Relaxed surfaces of CsBi3Hf11 (P-3m1)

Miller indices refer to the conventional cell with roughly a = 6.3 Å, c = 23.1 Å. A slab's termination, or an adsorbate's site, needn't be the most stable one. Unless it was free, the lattice is the bulk crystal's, which may come from another functional.

A (0001) slab (6 Bi, 2 Cs and 22 Hf atoms), relaxed in r2SCAN+rVV10:
30
Lattice="6.3289 0 0 -3.1644 5.481 0 0 0 36.8874" pbc="T T F"
Cs 0 3.654 8.198
Bi 0 0 9.759
Bi 3.164 1.827 9.759
Hf 0 3.654 12.026
Hf 1.612 0.931 12.179
Hf 4.716 0.931 12.179
Hf 3.164 3.619 12.179
Hf 0 1.864 14.582
Hf -1.55 4.549 14.582
Hf 1.55 4.549 14.582
Bi 3.164 1.827 14.684
Hf 1.546 0.893 17.185
Hf 4.782 0.893 17.185
Hf 3.164 3.695 17.185
Hf 0 3.654 17.324
Hf 3.164 1.827 19.563
Hf 0 1.786 19.702
Hf -1.618 4.588 19.702
Hf 1.618 4.588 19.702
Bi 0 3.654 22.203
Hf 1.614 0.932 22.306
Hf 4.715 0.932 22.306
Hf 3.164 3.617 22.306
Hf 0 1.862 24.709
Hf -1.552 4.55 24.709
Hf 1.552 4.55 24.709
Hf 3.164 1.827 24.861
Bi 0 0 27.128
Bi 0 3.654 27.128
Cs 3.164 1.827 28.69

A (10-10) slab (12 Bi, 4 Cs and 44 Hf atoms), relaxed in r2SCAN+rVV10 with the first 28 atoms held:
60
Lattice="6.3289 0 0 0 22.8905 0 0 0 25.5887" pbc="T T F"
Hf 1.619 12.705 10.946
Hf 4.71 12.705 10.946
Hf 1.55 7.583 10.986
Hf 4.779 7.583 10.986
Hf 1.552 17.706 10.985
Hf 4.777 17.706 10.985
Hf 3.164 10.186 11.838
Cs 0 1.192 11.881
Hf 0 5.014 11.881
Hf 3.164 5.185 11.916
Hf 0 10.33 11.881
Bi 0 15.203 11.881
Hf 3.164 15.307 11.918
Bi 0 20.117 11.881
Bi 3.164 2.774 13.708
Hf 0 7.583 13.671
Bi 3.164 7.687 13.708
Hf 3.164 12.561 13.708
Hf 0 17.706 13.673
Hf 3.164 17.876 13.708
Cs 3.164 21.699 13.708
Hf 0 12.705 13.75
Hf 1.613 5.185 14.604
Hf 4.716 5.185 14.604
Hf 1.545 10.186 14.643
Hf 4.784 10.186 14.643
Hf 1.614 15.307 14.603
Hf 4.715 15.307 14.603
Bi 0 7.698 8.008
Hf 3.164 17.392 8.18
Cs 0 21.841 8.238
Hf 0 12.585 8.284
Hf 3.164 12.637 8.262
Hf 3.164 7.707 8.434
Hf 0 17.541 8.378
Bi 0 2.882 8.761
Hf 1.592 5.306 9.128
Hf 4.737 5.306 9.128
Hf 1.551 10.179 9.206
Hf 4.778 10.179 9.206
Hf 1.572 15.168 9.162
Hf 4.757 15.168 9.162
Bi 3.164 19.959 9.564
Bi 3.164 2.771 9.871
Bi 0 20.119 15.718
Bi 0 2.931 16.025
Hf 1.592 7.723 16.427
Hf 4.737 7.723 16.427
Hf 1.613 12.711 16.383
Hf 4.716 12.711 16.383
Hf 1.573 17.584 16.461
Hf 4.756 17.584 16.461
Bi 3.164 20.008 16.828
Hf 3.164 5.35 17.211
Hf 0 15.184 17.155
Hf 0 10.254 17.327
Hf 3.164 10.305 17.305
Cs 3.164 1.05 17.351
Hf 0 5.499 17.409
Bi 3.164 15.193 17.58

A (01-11) slab (12 Bi, 4 Cs and 44 Hf atoms), relaxed in r2SCAN+rVV10 with the first 30 atoms held:
60
Lattice="6.3289 0 0 -3.1644 23.5375 0 0 0 28.2588" pbc="T T F"
Bi 0 3.548 11.707
Hf 1.552 6.102 12.017
Hf 4.777 6.102 12.017
Hf -1.619 13.84 12.039
Hf 1.619 13.84 12.039
Bi 0 16.487 12.366
Hf 3.164 16.597 12.378
Cs 3.164 23.23 12.63
Hf 1.55 8.868 13.27
Hf 4.779 8.868 13.27
Bi 3.164 3.954 13.488
Hf 3.164 11.598 13.493
Hf 0 11.748 13.501
Hf 0 19.338 13.526
Hf 3.164 19.512 13.52
Hf 0 6.578 14.739
Hf 3.164 6.752 14.733
Hf 3.164 14.343 14.758
Hf 0 14.493 14.766
Bi 0 22.137 14.77
Hf -1.614 17.222 14.989
Hf 1.614 17.222 14.989
Cs 0 2.861 15.629
Hf 0 9.494 15.881
Bi 3.164 9.603 15.893
Hf -1.545 12.251 16.22
Hf 1.545 12.251 16.22
Hf -1.613 19.988 16.242
Hf 1.613 19.988 16.242
Bi 3.164 22.542 16.552
Hf 3.164 17.684 8.225
Hf 0 17.957 8.346
Bi 3.164 20.496 8.877
Hf 0 13.061 9.483
Hf 3.164 13.09 9.456
Hf -1.561 15.761 9.707
Hf 1.561 15.761 9.707
Cs 3.164 2.069 10.008
Bi 0 8.221 10.373
Hf 3.164 8.3 10.804
Hf -1.539 18.626 10.778
Hf 1.539 18.626 10.778
Hf 1.555 10.937 10.95
Hf 4.774 10.937 10.95
Bi 0 21.177 11.13
Bi 3.164 4.913 17.129
Hf -1.61 15.153 17.309
Hf 1.61 15.153 17.309
Hf 1.626 7.464 17.48
Hf 4.703 7.464 17.48
Hf 0 17.79 17.455
Bi 3.164 17.869 17.886
Cs 3.164 0.484 18.251
Hf 1.604 10.329 18.552
Hf 4.725 10.329 18.552
Hf 0 13 18.803
Hf 3.164 13.029 18.776
Bi 0 5.594 19.382
Hf 3.164 8.133 19.913
Hf 0 8.407 20.034

A (10-11) slab (12 Bi, 4 Cs and 44 Hf atoms), relaxed in r2SCAN+rVV10 with the first 24 atoms held:
60
Lattice="6.3289 0 0 3.1644 23.5375 0 0 0 29.3023" pbc="T T F"
Hf 3.164 3.332 12.339
Cs 6.329 20.252 12.597
Hf 1.619 10.871 13.147
Hf 4.71 10.871 13.147
Hf 3.164 8.214 13.428
Bi 3.164 0.57 13.52
Hf 6.329 8.344 13.503
Bi 3.164 18.308 14.01
Hf 4.777 15.726 14.349
Hf 7.881 15.726 14.349
Hf 6.329 5.256 14.604
Bi 6.329 13.084 14.638
Bi 3.164 5.349 14.664
Hf 3.164 13.176 14.698
Hf 1.613 2.707 14.953
Hf 4.716 2.707 14.953
Bi 6.329 0.125 15.292
Hf 3.164 10.088 15.799
Bi 6.329 17.862 15.782
Hf 6.329 10.218 15.874
Hf 1.545 7.561 16.155
Hf 4.784 7.561 16.155
Cs 6.329 21.718 16.705
Hf 6.329 15.1 16.963
Bi 6.329 1.755 9.021
Bi 6.329 6.724 9.112
Hf 3.164 6.637 9.581
Hf 1.607 4.138 9.663
Hf 4.722 4.138 9.663
Bi 3.164 1.47 9.849
Hf 6.329 11.423 10.529
Hf 3.164 11.459 10.527
Hf 1.546 8.853 10.852
Hf 4.782 8.853 10.852
Cs 3.164 22.738 11.638
Hf 6.329 16.172 11.714
Hf 3.164 16.188 11.828
Hf 1.502 5.951 12.023
Hf 4.827 5.951 12.023
Hf 4.773 13.703 11.994
Hf 7.885 13.703 11.994
Hf 6.329 3.23 12.096
Hf 3.164 15.202 17.206
Hf 1.609 4.73 17.308
Hf 4.72 4.73 17.308
Hf 4.666 12.481 17.28
Hf 7.992 12.481 17.28
Hf 6.329 2.245 17.475
Hf 3.164 2.261 17.589
Cs 3.164 19.232 17.664
Hf 1.618 9.579 18.45
Hf 4.711 9.579 18.45
Hf 3.164 7.009 18.774
Hf 6.329 6.973 18.775
Bi 6.329 16.963 19.454
Hf 4.771 14.294 19.639
Hf 7.887 14.294 19.639
Hf 6.329 11.796 19.721
Bi 3.164 11.708 20.19
Bi 3.164 16.677 20.281

A (11-20) slab (24 Bi, 8 Cs and 88 Hf atoms), relaxed in r2SCAN+rVV10:
120
Lattice="10.962 0 0 0 22.8905 0 0 0 29.1017" pbc="T T F"
Hf 0.952 5.607 8.228
Hf 10.01 17.284 8.228
Hf 1.065 10.375 8.351
Hf 9.897 12.516 8.351
Hf 10.237 7.9 8.705
Hf 0.725 14.991 8.705
Bi 0.566 2.995 9.312
Bi 10.396 19.895 9.312
Bi 7.173 7.638 9.621
Bi 3.789 15.252 9.621
Hf 9.242 5.281 9.733
Hf 2.093 7.871 9.66
Hf 8.869 15.02 9.66
Hf 1.72 17.61 9.733
Hf 3.547 5.276 9.75
Hf 3.665 10.425 9.785
Hf 7.297 12.465 9.785
Hf 7.415 17.614 9.75
Cs 3.789 1.166 9.952
Bi 7.497 2.912 9.993
Hf 9.034 10.132 9.966
Hf 1.928 12.758 9.966
Bi 3.465 19.979 9.993
Cs 7.173 21.725 9.952
Hf 0.975 5.381 11.207
Hf 9.987 17.509 11.207
Hf 6.398 5.229 11.304
Hf 0.836 10.187 11.292
Hf 10.126 12.704 11.292
Hf 4.564 17.661 11.304
Hf 4.515 7.57 11.368
Hf 6.341 10.193 11.377
Hf 4.621 12.697 11.377
Hf 6.447 15.32 11.368
Hf 9.825 7.561 11.58
Hf 1.137 15.33 11.58
Bi 1.53 2.878 12.755
Bi 9.432 20.012 12.755
Hf 3.542 5.165 12.875
Bi 1.734 7.739 12.93
Hf 3.663 10.19 12.914
Hf 7.299 12.7 12.914
Bi 9.228 15.151 12.93
Hf 7.42 17.726 12.875
Hf 9.012 5.018 13.009
Hf 7.216 7.571 12.964
Hf 9.137 10.344 13.016
Hf 1.825 12.546 13.016
Hf 3.746 15.319 12.964
Hf 1.95 17.873 13.009
Cs 9.029 1.148 13.067
Bi 5.446 2.848 13.114
Bi 5.516 20.043 13.114
Cs 1.933 21.743 13.067
Hf 0.826 5.263 14.424
Hf 10.136 17.627 14.424
Hf 4.39 7.571 14.517
Hf 6.331 10.18 14.51
Hf 4.631 12.711 14.51
Hf 6.572 15.32 14.517
Hf 9.871 7.571 14.585
Hf 0.85 10.18 14.592
Hf 10.112 12.711 14.592
Hf 1.091 15.32 14.585
Hf 6.307 5.263 14.677
Hf 4.655 17.627 14.677
Cs 3.548 1.148 16.034
Bi 10.927 2.848 15.987
Bi 0.035 20.043 15.987
Cs 7.414 21.743 16.034
Hf 3.531 5.018 16.093
Hf 1.735 7.571 16.138
Hf 3.656 10.344 16.085
Hf 7.306 12.546 16.085
Hf 9.227 15.319 16.138
Hf 7.431 17.873 16.093
Hf 9.023 5.165 16.226
Bi 7.215 7.739 16.171
Hf 9.144 10.19 16.188
Hf 1.818 12.7 16.188
Bi 3.747 15.151 16.171
Hf 1.939 17.726 16.226
Bi 7.011 2.878 16.347
Bi 3.951 20.012 16.347
Hf 4.344 7.561 17.522
Hf 6.618 15.33 17.522
Hf 9.996 7.57 17.734
Hf 0.86 10.193 17.725
Hf 10.102 12.697 17.725
Hf 0.966 15.32 17.734
Hf 0.917 5.229 17.798
Hf 6.317 10.187 17.809
Hf 4.645 12.704 17.809
Hf 10.045 17.661 17.798
Hf 6.456 5.381 17.894
Hf 4.506 17.509 17.894
Cs 9.27 1.166 19.149
Bi 2.016 2.912 19.109
Hf 3.553 10.132 19.136
Hf 7.409 12.758 19.136
Bi 8.946 19.979 19.109
Cs 1.692 21.725 19.149
Hf 9.146 10.425 19.316
Hf 1.816 12.465 19.316
Hf 3.761 5.281 19.369
Hf 9.028 5.276 19.352
Hf 7.574 7.871 19.441
Hf 3.388 15.02 19.441
Hf 1.934 17.614 19.352
Hf 7.201 17.61 19.369
Bi 1.692 7.638 19.48
Bi 9.27 15.252 19.48
Bi 6.047 2.995 19.79
Bi 4.915 19.895 19.79
Hf 4.756 7.9 20.397
Hf 6.206 14.991 20.397
Hf 6.546 10.375 20.751
Hf 4.416 12.516 20.751
Hf 6.433 5.607 20.873
Hf 4.529 17.284 20.873

A (02-21) slab (24 Bi, 8 Cs and 88 Hf atoms), relaxed in r2SCAN+rVV10 with the first 52 atoms held:
120
Lattice="6.3289 0 0 -3.1644 46.1079 0 0 0 29.7295" pbc="T T F"
Bi 0 44.026 12.471
Hf 3.164 10.977 12.705
Hf 0 11.125 12.73
Bi 3.164 26.568 12.721
Hf -1.545 34.039 12.768
Hf 1.545 34.039 12.768
Cs 3.164 22.631 13.192
Hf -1.613 29.069 13.324
Hf 1.613 29.069 13.324
Hf 0 5.848 13.362
Hf 3.164 6.021 13.376
Hf 0 18.662 13.632
Hf 3.164 18.835 13.647
Hf -1.613 41.722 13.685
Hf 1.613 41.722 13.685
Cs 0 2.052 13.816
Hf -1.545 36.752 14.24
Hf 1.545 36.752 14.24
Hf 3.164 13.557 14.279
Hf 0 13.706 14.304
Bi 3.164 44.222 14.287
Bi 0 26.765 14.537
Hf 0 8.611 14.834
Hf 1.614 16.391 14.841
Hf 4.715 16.391 14.841
Bi 3.164 8.719 14.858
Hf -1.614 31.672 14.889
Hf 1.614 31.672 14.889
Bi 3.164 39.344 14.872
Hf 0 39.451 14.896
Bi 0 21.298 15.192
Bi 3.164 3.84 15.442
Hf 0 34.357 15.426
Hf 1.545 11.311 15.489
Hf 4.784 11.311 15.489
Hf 3.164 34.505 15.451
Cs 0 46.011 15.913
Hf 1.613 6.341 16.045
Hf 4.716 6.341 16.045
Hf 3.164 29.227 16.083
Hf 0 29.401 16.097
Hf 1.613 18.994 16.406
Hf 4.716 18.994 16.406
Hf 3.164 42.041 16.353
Hf 0 42.215 16.368
Cs 3.164 25.432 16.537
Hf 1.545 14.024 16.961
Hf 4.784 14.024 16.961
Bi 3.164 21.494 17.009
Hf 0 36.937 17
Hf 3.164 37.085 17.025
Bi 0 4.037 17.259
Cs 3.164 3.67 7.691
Hf 3.164 17.626 8.188
Hf 0 17.889 8.331
Hf 0 12.937 8.911
Hf 3.164 12.958 8.898
Bi 3.164 20.353 9.131
Bi 0 8.026 9.226
Hf 1.557 15.56 9.457
Hf 4.772 15.56 9.457
Hf 3.164 8.077 9.746
Bi 0 3.308 10.126
Hf 1.548 10.654 10.099
Hf 4.781 10.654 10.099
Cs 3.164 45.432 10.622
Hf 1.553 5.771 10.687
Hf 4.776 5.771 10.687
Hf 1.536 18.286 10.822
Hf 4.793 18.286 10.822
Cs 0 25.295 10.868
Hf 3.164 41.232 11.05
Hf 0 41.28 11.133
Bi 0 20.776 11.474
Hf 1.624 13.389 11.579
Hf 4.705 13.389 11.579
Hf 3.164 36.323 11.625
Hf 0 36.397 11.57
Bi 3.164 3.414 11.815
Bi 3.164 31.394 11.945
Hf 1.482 8.352 12.205
Hf 4.846 8.352 12.205
Bi 0 15.989 12.188
Hf 3.164 16.111 12.19
Hf -1.605 39.011 12.166
Hf 1.605 39.011 12.166
Hf 0 31.391 12.364
Hf 0 16.67 17.366
Hf 3.164 31.952 17.537
Bi 0 32.07 17.541
Hf -1.487 39.703 17.523
Hf 1.487 39.703 17.523
Hf 1.613 9.036 17.574
Hf 4.716 9.036 17.574
Bi 3.164 16.668 17.785
Hf 3.164 11.733 18.112
Hf -1.626 34.664 18.147
Hf 1.626 34.664 18.147
Bi 3.164 44.641 18.114
Hf 0 11.652 18.161
Bi 0 27.282 18.253
Hf 3.164 6.668 18.581
Hf 0 6.771 18.565
Cs 0 22.738 18.886
Hf -1.538 29.77 18.904
Hf 1.538 29.77 18.904
Hf -1.583 42.198 19.106
Hf 1.583 42.198 19.106
Bi 0 44.653 19.178
Hf -1.551 37.367 19.632
Hf 1.551 37.367 19.632
Hf 3.164 39.896 20.034
Hf -1.556 32.485 20.271
Hf 1.556 32.485 20.271
Bi 0 39.969 20.519
Bi 3.164 27.697 20.583
Hf 0 35.095 20.837
Hf 3.164 35.06 20.851
Hf 0 30.156 21.396
Hf 3.164 30.418 21.546

A (11-21) slab (24 Bi, 8 Cs and 88 Hf atoms), relaxed in r2SCAN+rVV10 with the first 54 atoms held:
120
Lattice="10.962 0 0 5.481 23.1082 0 0 0 30.6935" pbc="T T F"
Bi 1.827 1.448 12.592
Bi 5.481 1.427 12.589
Hf 6.413 14.084 12.709
Hf 11.894 14.075 12.773
Hf 9.135 3.667 12.899
Hf 3.619 3.836 12.922
Hf 4.55 16.46 13.039
Hf 10.031 16.451 13.1
Hf 7.345 6.212 13.251
Bi 1.827 6.315 13.265
Hf 3.697 8.79 13.607
Hf 9.135 8.933 13.627
Hf 12.789 11.142 13.932
Hf 7.265 11.285 13.952
Bi 9.135 13.76 14.294
Hf 3.617 13.863 14.308
Hf 0.931 3.624 14.459
Hf 6.412 3.615 14.52
Hf 7.343 16.239 14.637
Hf 12.789 16.408 14.66
Hf 4.549 5.991 14.85
Hf 10.03 6 14.786
Bi 5.481 18.648 14.97
Bi 9.135 18.627 14.967
Hf 6.373 8.578 15.138
Hf 11.854 8.568 15.211
Cs 12.789 20.194 15.184
Hf 4.589 11.073 15.483
Cs 9.135 22.555 15.51
Hf 10.07 11.063 15.556
Bi 7.308 1.014 15.727
Bi 10.962 0.994 15.724
Hf 11.894 13.651 15.844
Hf 6.413 13.642 15.907
Hf 3.654 3.234 16.033
Hf 9.1 3.403 16.057
Hf 4.55 16.018 16.234
Hf 10.031 16.026 16.174
Hf 1.864 5.779 16.385
Bi 7.308 5.881 16.399
Hf 9.178 8.356 16.742
Hf 3.654 8.499 16.761
Hf 7.308 10.709 17.067
Hf 12.746 10.852 17.087
Bi 3.654 13.327 17.429
Hf 9.098 13.429 17.443
Hf 6.412 3.19 17.594
Hf 0.931 3.182 17.654
Hf 12.824 15.805 17.771
Hf 7.308 15.974 17.795
Hf 4.549 5.566 17.921
Hf 10.03 5.558 17.984
Bi 10.962 18.214 18.104
Bi 14.616 18.194 18.102
Hf 12 4.684 8.389
Bi 6.606 2.817 8.731
Hf 10.208 6.934 8.997
Bi 1.315 1.959 9.14
Hf 12.019 9.456 9.099
Hf 9.945 11.771 9.422
Cs 9.931 22.722 9.375
Hf 3.691 4.11 9.804
Hf 9.185 4.268 9.812
Hf 11.818 14.206 9.867
Bi 7.182 6.771 9.959
Hf 2.106 6.774 10.107
Hf 10.054 16.514 10.075
Hf 3.662 9.373 10.51
Hf 9.118 9.143 10.578
Hf 7.345 11.505 10.806
Hf 12.823 11.715 10.948
Bi 3.781 14.255 11.022
Hf 8.951 14.078 11.121
Cs 8.995 0.073 11.201
Hf 6.497 4.069 11.285
Hf 11.935 4.12 11.312
Bi 10.243 19.021 11.385
Hf 7.431 16.629 11.54
Hf 12.707 16.625 11.506
Hf 4.61 6.401 11.696
Hf 9.927 6.391 11.805
Bi 14.576 18.898 11.798
Hf 11.838 8.985 12.011
Hf 6.389 9.015 12.055
Cs 6.978 20.703 12.298
Hf 4.597 11.48 12.379
Hf 10.091 11.493 12.38
Hf 6.352 8.149 18.313
Hf 11.846 8.161 18.314
Cs 14.946 22.046 18.395
Hf 10.054 10.626 18.638
Hf 4.605 10.656 18.683
Bi 1.867 0.743 18.896
Hf 6.516 13.25 18.889
Hf 11.833 13.241 18.997
Hf 3.736 3.016 19.188
Hf 9.012 3.012 19.153
Bi 6.2 0.621 19.309
Hf 4.508 15.521 19.382
Hf 9.946 15.573 19.408
Cs 7.448 19.569 19.492
Hf 7.492 5.564 19.573
Bi 1.7 5.386 19.672
Hf 3.62 7.926 19.745
Hf 9.098 8.137 19.887
Hf 7.325 10.499 20.115
Hf 12.781 10.268 20.183
Hf 6.389 3.128 20.619
Hf 3.375 12.868 20.587
Bi 9.261 12.87 20.734
Hf 4.625 5.435 20.827
Hf 7.258 15.373 20.881
Hf 12.752 15.531 20.89
Hf 6.498 7.87 21.272
Cs 11.993 20.027 21.319
Hf 4.424 10.186 21.594
Bi 15.128 17.682 21.553
Hf 6.235 12.707 21.696
Bi 9.837 16.824 21.963
Hf 4.443 14.957 22.305

A (20-21) slab (24 Bi, 8 Cs and 88 Hf atoms), relaxed in r2SCAN+rVV10 with the first 60 atoms held:
120
Lattice="6.3289 0 0 3.1644 46.1079 0 0 0 30.2329" pbc="T T F"
Hf 3.164 9.25 12.657
Hf 6.329 9.388 12.716
Hf 1.552 16.818 12.704
Hf 4.777 16.818 12.704
Bi 3.164 24.81 12.723
Hf 4.71 32.296 12.72
Hf 7.948 32.296 12.72
Hf 3.164 39.878 12.651
Hf 6.329 40.043 12.706
Cs 6.329 43.839 13.161
Bi 6.329 14.227 13.296
Hf 3.164 14.325 13.345
Hf 4.779 37.386 13.29
Hf 7.879 37.386 13.29
Bi 3.164 1.668 13.632
Bi 6.329 19.105 13.88
Hf 6.329 6.448 14.167
Bi 3.164 6.547 14.216
Hf 4.779 29.496 14.222
Hf 7.879 29.496 14.222
Cs 6.329 23.043 14.351
Hf 1.613 3.956 14.808
Hf 4.716 3.956 14.808
Hf 3.164 11.386 14.796
Hf 6.329 26.838 14.805
Hf 4.71 34.585 14.792
Hf 7.948 34.585 14.792
Bi 3.164 42.071 14.789
Hf 6.329 11.524 14.855
Hf 3.164 27.003 14.861
Bi 6.329 1.43 15.444
Hf 1.545 8.916 15.441
Hf 4.784 8.916 15.441
Hf 6.329 16.498 15.372
Hf 3.164 16.663 15.427
Hf 3.164 31.978 15.378
Hf 6.329 32.116 15.437
Hf 4.777 39.546 15.425
Hf 7.881 39.546 15.425
Cs 3.164 20.459 15.882
Hf 1.614 14.006 16.011
Hf 4.715 14.006 16.011
Bi 6.329 36.955 16.017
Hf 3.164 37.054 16.066
Bi 3.164 24.396 16.353
Bi 6.329 41.833 16.601
Hf 1.614 6.116 16.943
Hf 4.715 6.116 16.943
Hf 6.329 29.176 16.888
Bi 3.164 29.275 16.937
Cs 6.329 45.771 17.072
Hf 3.164 3.459 17.527
Hf 1.545 11.206 17.513
Hf 4.784 11.206 17.513
Bi 6.329 18.692 17.51
Hf 4.716 26.684 17.529
Hf 7.942 26.684 17.529
Hf 3.164 34.114 17.517
Hf 6.329 3.624 17.582
Hf 6.329 34.252 17.576
Bi 6.329 7.274 8.545
Cs 3.164 26.079 8.724
Hf 3.164 7.239 9.024
Bi 6.329 2.319 9.058
Hf 1.604 4.768 9.39
Hf 4.725 4.768 9.39
Hf 3.164 12.14 9.423
Hf 6.329 12.092 9.43
Bi 3.164 2.138 9.921
Hf 3.164 16.83 9.873
Hf 1.549 9.6 10.04
Hf 4.78 9.6 10.04
Hf 6.329 16.981 10.113
Hf 1.568 14.514 10.598
Hf 4.76 14.514 10.598
Cs 6.329 21.235 10.562
Bi 6.329 25.15 10.99
Bi 6.329 29.94 11.294
Hf 1.493 6.846 11.518
Hf 4.836 6.846 11.518
Bi 3.164 19.218 11.518
Hf 3.164 29.837 11.707
Cs 6.329 0.056 11.933
Hf 6.329 4.148 11.941
Hf 3.164 4.317 12.129
Hf 1.63 11.865 12.13
Hf 4.699 11.865 12.13
Hf 4.772 27.369 12.145
Hf 7.886 27.369 12.145
Hf 6.329 34.816 12.177
Hf 3.164 34.938 12.157
Hf 6.329 8.556 18.08
Hf 3.164 8.678 18.064
Hf 1.581 16.072 18.105
Hf 4.748 16.072 18.105
Hf 4.793 31.631 18.106
Hf 7.865 31.631 18.106
Hf 6.329 39.18 18.104
Hf 3.164 39.348 18.295
Cs 3.164 43.441 18.307
Hf 6.329 13.62 18.545
Bi 6.329 24.237 18.593
Bi 3.164 18.436 18.719
Hf 4.657 36.649 18.715
Hf 8.001 36.649 18.715
Bi 3.164 13.544 18.939
Hf 4.719 28.952 19.635
Hf 7.939 28.952 19.635
Hf 3.164 26.381 20.038
Hf 4.716 33.885 20.193
Hf 7.942 33.885 20.193
Hf 6.329 26.608 20.266
Bi 6.329 41.353 20.317
Hf 6.329 31.332 20.804
Hf 3.164 31.384 20.809
Hf 4.769 38.721 20.845
Hf 7.888 38.721 20.845
Hf 6.329 36.247 21.211
Bi 3.164 41.169 21.176
Bi 3.164 36.212 21.687

A (02-21) slab (24 Bi, 8 Cs and 88 Hf atoms), relaxed in r2SCAN+rVV10 with the first 45 atoms held:
120
Lattice="6.3289 0 0 -3.1644 46.1079 0 0 0 27.3166" pbc="T T F"
Hf -1.545 36.752 11.828
Hf 1.545 36.752 11.828
Hf 3.164 13.557 11.866
Hf 0 13.706 11.891
Bi 3.164 44.222 11.875
Bi 0 26.765 12.125
Hf 0 8.611 12.421
Bi 3.164 8.719 12.445
Hf 1.614 16.391 12.428
Hf 4.715 16.391 12.428
Hf -1.614 31.672 12.476
Hf 1.614 31.672 12.476
Bi 3.164 39.344 12.459
Hf 0 39.451 12.483
Bi 0 21.298 12.779
Bi 3.164 3.84 13.029
Hf 0 34.357 13.013
Hf 3.164 34.505 13.038
Hf 1.545 11.311 13.076
Hf 4.784 11.311 13.076
Cs 0 46.011 13.501
Hf 1.613 6.341 13.632
Hf 4.716 6.341 13.632
Hf 3.164 29.227 13.67
Hf 0 29.401 13.685
Hf 3.164 42.041 13.94
Hf 1.613 18.994 13.993
Hf 4.716 18.994 13.993
Hf 0 42.215 13.955
Cs 3.164 25.432 14.124
Hf 1.545 14.024 14.549
Hf 4.784 14.024 14.549
Bi 3.164 21.494 14.596
Hf 0 36.937 14.587
Hf 3.164 37.085 14.612
Bi 0 4.037 14.846
Hf 3.164 31.991 15.142
Hf -1.55 39.771 15.149
Hf 1.55 39.771 15.149
Hf 1.614 8.944 15.197
Hf 4.715 8.944 15.197
Bi 3.164 16.616 15.18
Hf 0 16.723 15.204
Bi 0 32.098 15.166
Bi 3.164 44.678 15.5
Hf 1.699 5.789 8.312
Hf 4.63 5.789 8.312
Cs 0 25.282 8.575
Hf 0 41.081 8.559
Bi 0 20.963 8.692
Hf 3.164 41.324 8.666
Hf 1.555 18.5 8.755
Hf 4.774 18.5 8.755
Bi 3.164 3.415 9.083
Hf 0 36.329 9.18
Hf 3.164 36.3 9.193
Hf 1.706 13.25 9.251
Hf 4.623 13.25 9.251
Bi 0 15.907 9.334
Bi 3.164 31.378 9.527
Bi 0 43.806 9.562
Hf -1.61 38.959 9.739
Hf 1.61 38.959 9.739
Hf 1.588 8.362 9.761
Hf 4.741 8.362 9.761
Hf 3.164 15.973 9.842
Hf 0 31.42 9.958
Hf 3.164 10.921 10.404
Hf -1.611 34.009 10.401
Hf 1.611 34.009 10.401
Hf 0 11.109 10.456
Bi 3.164 26.651 10.55
Hf 0 5.981 10.733
Cs 3.164 22.505 10.653
Cs 0 1.972 10.846
Hf 3.164 6.033 10.923
Hf -1.596 29.107 10.949
Hf 1.596 29.107 10.949
Hf 0 18.691 11.196
Hf 3.164 18.725 11.206
Hf -1.637 41.688 11.164
Hf 1.637 41.688 11.164
Hf 0 11.569 15.825
Hf 3.164 11.744 15.798
Bi 0 27.335 15.849
Hf -1.622 34.696 15.754
Hf 1.622 34.696 15.754
Hf 3.164 6.521 16.284
Cs 0 23.441 16.436
Hf -1.546 29.811 16.509
Hf 1.546 29.811 16.509
Hf 0 6.886 16.575
Hf 3.164 19.093 16.667
Hf 0 19.296 16.73
Hf -1.567 42.323 16.667
Hf 1.567 42.323 16.667
Cs 3.164 2.461 16.756
Hf 0 14.228 17.208
Hf -1.553 37.431 17.215
Hf 1.553 37.431 17.215
Bi 0 44.748 17.181
Hf 3.164 14.475 17.253
Hf 3.164 9.321 17.686
Hf 3.164 40.016 17.671
Bi 3.164 21.664 17.769
Hf 1.405 16.934 17.944
Hf 4.924 16.934 17.944
Hf -1.563 32.526 17.887
Hf 1.563 32.526 17.887
Bi 0 4.447 17.956
Bi 0 40.056 18.104
Bi 3.164 27.744 18.187
Bi 0 9.341 18.293
Hf 1.703 12.015 18.353
Hf 4.626 12.015 18.353
Hf 3.164 35.133 18.436
Hf 0 35.156 18.419
Hf 0 30.193 18.997
Hf 3.164 30.461 19.169
Cs 3.164 45.037 19.469
